Relaxed point defects in BaGdO2 (R-3m)

Each is one defect in a periodic cell, named by the atoms that it adds and removes. Nearby atoms may have rearranged, and its site needn't be the most stable one. Unless it was free, the lattice is the bulk crystal's, which may come from another functional.

One interstitial He atom (Ba12Gd12HeO24, net moment 0.6 μB), relaxed in r2SCAN with the lattice free:
49
Lattice="7.1888 -6.2223 -0.0004 7.1852 2.0695 -6.2578 7.1857 4.145 6.2603" pbc="T T T"
O 12.544 -3.109 -4.313
O 7.175 0.011 -4.332
O 10.762 -0.022 -4.318
O 9.001 3.108 -4.316
Gd 14.366 -2.068 -3.153
Gd 12.573 1.03 -3.157
Gd 10.757 -2.078 -3.108
Gd 5.376 1.037 -3.14
Gd 8.978 1.036 -3.137
Gd 10.785 4.138 -3.111
O 10.772 -4.161 -1.961
O 5.388 -1.04 -1.99
O 8.956 -1.037 -1.984
O 12.574 -1.025 -1.977
O 16.155 -1.033 -1.976
O 7.181 2.09 -1.974
O 10.783 2.057 -1.971
O 14.358 2.06 -1.971
He 7.176 -2.077 -0.831
Ba 5.24 -3.193 0.03
Ba 9.112 -3.188 0.041
Ba 12.586 -3.081 -0.01
Ba 3.611 -0.034 -0.018
Ba 10.752 -0.008 -0.018
Ba 14.359 -0.003 -0.03
Ba 17.949 -0.024 -0.014
Ba 7.188 0.159 0.03
Ba 8.989 3.131 -0.015
Ba 12.56 3.116 -0.02
Ba 16.134 3.112 -0.023
O 7.176 -2.073 1.921
O 10.781 -2.092 1.943
O 14.367 -2.066 1.949
O 12.557 1.035 1.925
O 16.156 1.03 1.936
O 5.401 1.053 1.95
O 8.963 1.057 1.942
O 10.769 4.146 1.942
Gd 14.356 2.074 3.025
Gd 8.97 -1.04 3.099
Gd 12.567 -1.034 3.123
Gd 16.156 -1.038 3.121
Gd 7.179 2.092 3.148
Gd 10.767 2.079 3.124
O 12.572 -3.099 4.301
O 10.753 -0.008 4.285
O 14.362 0.008 4.272
O 8.976 3.124 4.294
Ba 14.361 -2.054 6.243

One interstitial H atom (Ba16Gd16HO32, net moment 0.5 μB), relaxed in r2SCAN with the lattice free:
65
Lattice="7.1691 4.1418 6.2669 7.1691 -4.1418 -6.2669 0 8.2842 -6.2673" pbc="T T T"
O 5.369 5.191 -10.584
O 8.972 5.191 -10.584
O 7.17 2.04 -10.545
Gd 3.579 6.203 -9.365
Gd 7.17 6.212 -9.391
Gd 10.762 6.203 -9.365
Gd 7.17 -0.006 -9.27
O 7.17 4.138 -8.227
H 7.17 -0.004 -7.116
Ba 7.17 2.139 -6.253
Ba 5.363 5.186 -6.264
Ba 8.978 5.186 -6.264
Ba 3.591 8.256 -6.265
Ba 7.17 8.279 -6.265
Ba 10.75 8.256 -6.265
Ba 1.791 5.17 -6.246
Ba 12.55 5.17 -6.246
O 3.599 -0.025 -4.317
O 7.17 -0.008 -4.273
O 10.741 -0.025 -4.317
O 1.772 3.111 -4.277
O 5.399 3.094 -4.316
O 8.942 3.094 -4.316
O 12.569 3.111 -4.277
O 3.606 6.218 -4.327
O 7.17 6.208 -4.305
O 10.735 6.218 -4.327
O 5.376 9.312 -4.306
O 8.965 9.312 -4.306
Gd 5.383 1.026 -3.124
Gd 8.958 1.026 -3.124
Gd 3.594 4.142 -3.147
Gd 7.17 4.144 -3.099
Gd 10.747 4.142 -3.147
Gd 1.803 7.245 -3.147
Gd 5.381 7.244 -3.128
Gd 8.96 7.244 -3.128
Gd 12.537 7.245 -3.147
Gd 7.17 10.347 -3.129
O 3.587 2.064 -1.96
O 10.753 2.064 -1.96
O 1.901 5.236 -1.987
O 5.376 5.181 -1.951
O 8.965 5.181 -1.951
O 12.439 5.236 -1.987
O 5.382 -1.038 -1.941
O 8.959 -1.038 -1.941
O 7.17 2.06 -1.942
O 3.591 8.273 -1.949
O 7.17 8.278 -1.942
O 10.749 8.273 -1.949
Ba 1.856 3.065 0.014
Ba 5.401 3.107 0.002
Ba 8.94 3.107 0.002
Ba 12.484 3.065 0.014
Ba 3.588 6.206 -0.004
Ba 7.17 6.21 0.022
Ba 10.753 6.206 -0.004
Ba 7.17 12.417 -0.006
O 7.17 4.114 1.941
Gd 5.38 5.162 3.12
Gd 8.961 5.162 3.12
O 5.384 3.099 4.317
O 8.956 3.099 4.317
O 7.17 6.083 4.282

One interstitial F atom (Ba16FGd16O32, net moment 0.2 μB), relaxed in r2SCAN with the lattice free:
65
Lattice="7.1843 4.1506 6.2866 7.1843 -4.1506 -6.2866 0 8.2995 -6.2854" pbc="T T T"
O 7.186 2.031 -10.582
O 5.367 5.202 -10.609
O 9.004 5.202 -10.609
Gd 7.186 -0.007 -9.358
Gd 3.579 6.209 -9.372
Gd 7.186 6.225 -9.418
Gd 10.793 6.209 -9.372
O 7.186 4.144 -8.256
F 7.186 -0.004 -7.082
Ba 1.802 5.183 -6.275
Ba 5.36 5.215 -6.284
Ba 9.011 5.215 -6.284
Ba 12.57 5.183 -6.275
Ba 3.61 8.249 -6.286
Ba 10.761 8.249 -6.286
Ba 7.186 8.294 -6.281
Ba 7.186 2.239 -6.226
O 3.604 -0.037 -4.324
O 10.768 -0.037 -4.324
O 1.765 3.123 -4.295
O 5.418 3.109 -4.322
O 8.954 3.109 -4.322
O 12.606 3.123 -4.295
O 3.623 6.235 -4.35
O 7.186 6.222 -4.311
O 10.748 6.235 -4.35
O 5.39 9.33 -4.312
O 8.982 9.33 -4.312
O 7.186 -0.008 -4.234
Gd 3.604 4.154 -3.163
Gd 10.767 4.154 -3.163
Gd 1.813 7.259 -3.163
Gd 12.559 7.259 -3.163
Gd 5.396 1.027 -3.131
Gd 8.975 1.027 -3.131
Gd 7.186 4.161 -3.088
Gd 5.395 7.259 -3.141
Gd 8.977 7.259 -3.141
Gd 7.186 10.364 -3.141
O 3.594 2.069 -1.97
O 10.777 2.069 -1.97
O 5.383 5.194 -1.959
O 8.988 5.194 -1.959
O 1.949 5.269 -2.032
O 12.423 5.269 -2.032
O 3.602 8.284 -1.957
O 7.186 8.294 -1.952
O 10.769 8.284 -1.957
O 5.392 -1.043 -1.947
O 8.979 -1.043 -1.947
O 7.186 2.066 -1.948
Ba 5.435 3.114 -0.001
Ba 8.936 3.114 -0.001
Ba 3.595 6.218 -0.007
Ba 7.186 6.214 0.012
Ba 10.776 6.218 -0.007
Ba 1.94 3.02 0.062
Ba 12.432 3.02 0.062
O 7.186 4.111 1.938
Gd 5.394 5.168 3.123
Gd 8.977 5.168 3.123
O 5.401 3.106 4.327
O 8.97 3.106 4.327
O 7.186 6.047 4.256
Ba 7.186 4.145 6.277

One interstitial C atom (Ba16CGd16O32, net moment 0.5 μB), relaxed in r2SCAN with the lattice free:
65
Lattice="7.1905 4.1543 6.3304 7.1603 -4.1882 -6.2737 -0.0444 8.2978 -6.2726" pbc="T T T"
O 7.113 2.166 -10.502
O 5.304 5.144 -10.545
O 8.864 5.124 -10.548
Gd 5.307 3.08 -9.357
Gd 8.889 3.068 -9.354
Gd 7.086 6.179 -9.365
Gd 7.121 -0.051 -9.336
O 7.093 4.132 -8.161
Ba 12.338 5.305 -6.278
Ba 8.925 -1.118 -6.227
Ba 7.097 2.044 -6.225
Ba 10.636 1.98 -6.243
Ba 5.306 5.144 -6.221
Ba 8.844 5.148 -6.215
Ba 14.278 8.243 -6.177
Ba 3.506 8.264 -6.223
Ba 7.097 8.261 -6.222
C 12.557 3.085 -4.466
O 7.132 -0.051 -4.271
O 3.544 -0.038 -4.27
O 10.709 -0.044 -4.28
O 5.31 3.06 -4.272
O 8.925 3.052 -4.279
O 3.504 6.182 -4.266
O 7.108 6.2 -4.271
O 5.321 9.301 -4.272
O 8.896 9.3 -4.252
O 1.877 3.018 -4.229
O 10.686 6.237 -4.244
Gd 10.714 -2.115 -3.151
Gd 7.131 4.094 -3.151
Gd 1.764 1 -3.083
Gd 5.337 0.99 -3.091
Gd 8.93 0.993 -3.084
Gd 12.535 1.005 -3.082
Gd 3.545 4.108 -3.079
Gd 10.742 4.112 -3.078
Gd 5.323 7.236 -3.103
Gd 8.905 7.228 -3.076
Gd 7.108 10.342 -3.078
Gd 10.686 10.332 -3.071
O 5.331 -1.089 -1.919
O 8.933 -1.091 -1.92
O 3.562 2.023 -1.889
O 7.132 2.041 -1.924
O 10.734 2.034 -1.916
O 8.911 5.139 -1.929
O 1.753 5.174 -1.905
O 5.349 5.151 -1.91
O 3.531 8.301 -1.909
O 7.092 8.262 -1.929
O 12.5 5.182 -1.836
O 10.662 8.282 -1.849
Ba 7.203 5.981 -0.007
Ba 10.709 0.013 0.058
Ba 5.321 3.03 0.053
Ba 8.972 3.026 0.055
Ba 12.514 3.068 0.085
Ba 10.72 6.19 0.094
Ba 8.808 9.247 0.143
O 6.555 7.947 1.176
O 7.188 4.079 2.025
O 5.35 3.094 4.345
O 8.939 3.038 4.425
O 7.177 6.182 4.438

One interstitial B atom (BBa16Gd16O32, net moment 0.2 μB), relaxed in r2SCAN with the lattice free:
65
Lattice="7.2892 4.2111 6.3983 7.1332 -4.1468 -6.2631 -0.0221 8.2524 -6.2611" pbc="T T T"
O 7.24 2.218 -10.512
O 5.393 5.185 -10.542
O 9.017 5.239 -10.506
Gd 5.405 3.091 -9.365
Gd 7.274 0.075 -9.146
O 7.191 4.181 -8.16
Ba 10.53 1.954 -6.352
Ba 5.407 -1.005 -6.255
Ba 3.6 2.096 -6.24
Ba 7.172 2.147 -6.168
Ba 1.766 5.158 -6.167
Ba 5.43 5.221 -6.205
Ba 9.008 5.237 -6.16
Ba 12.574 5.25 -6.163
O 12.068 2.84 -4.846
O 3.626 0.032 -4.279
O 1.985 3.119 -4.25
O 3.674 6.257 -4.27
O 7.228 0.046 -4.231
O 10.815 0.017 -4.203
O 5.483 3.144 -4.243
O 8.998 3.167 -4.201
O 7.279 6.269 -4.196
O 10.85 6.298 -4.191
O 5.484 9.378 -4.196
O 9.074 9.378 -4.173
B 13.052 3.405 -4.118
Gd 3.612 -2.042 -3.119
Gd 7.216 -2.017 -3.069
Gd 1.816 1.093 -3.106
Gd 5.435 1.068 -3.068
Gd 3.687 4.163 -3.114
Gd 1.866 7.319 -3.118
Gd 5.463 7.293 -3.064
Gd 9.044 1.097 -3.04
Gd 7.273 4.195 -3.021
Gd 10.886 4.214 -3.009
Gd 9.08 7.315 -2.992
O 1.972 5.279 -1.958
O 5.413 -1.001 -1.903
O 9.025 -0.97 -1.856
O 3.653 2.094 -1.897
O 7.245 2.114 -1.856
O 5.453 5.227 -1.869
O 3.667 8.318 -1.868
O 10.823 2.123 -1.843
O 9.102 5.258 -1.811
O 7.259 8.332 -1.812
O 10.864 8.367 -1.787
O 12.671 5.403 -1.629
Ba 0.055 0.024 0.022
Ba 3.675 0.046 0.056
Ba 7.252 0.063 0.1
Ba 10.863 0.104 0.122
Ba 1.886 3.097 0.095
Ba 5.48 3.14 0.1
Ba 9.095 3.169 0.121
Ba 7.276 6.22 0.098
O 7.317 4.203 2.07
Gd 3.708 2.159 3.243
Gd 7.312 2.164 3.269
Gd 5.53 5.277 3.251
O 5.544 3.21 4.456
O 9.113 3.185 4.474
O 7.454 6.232 4.638
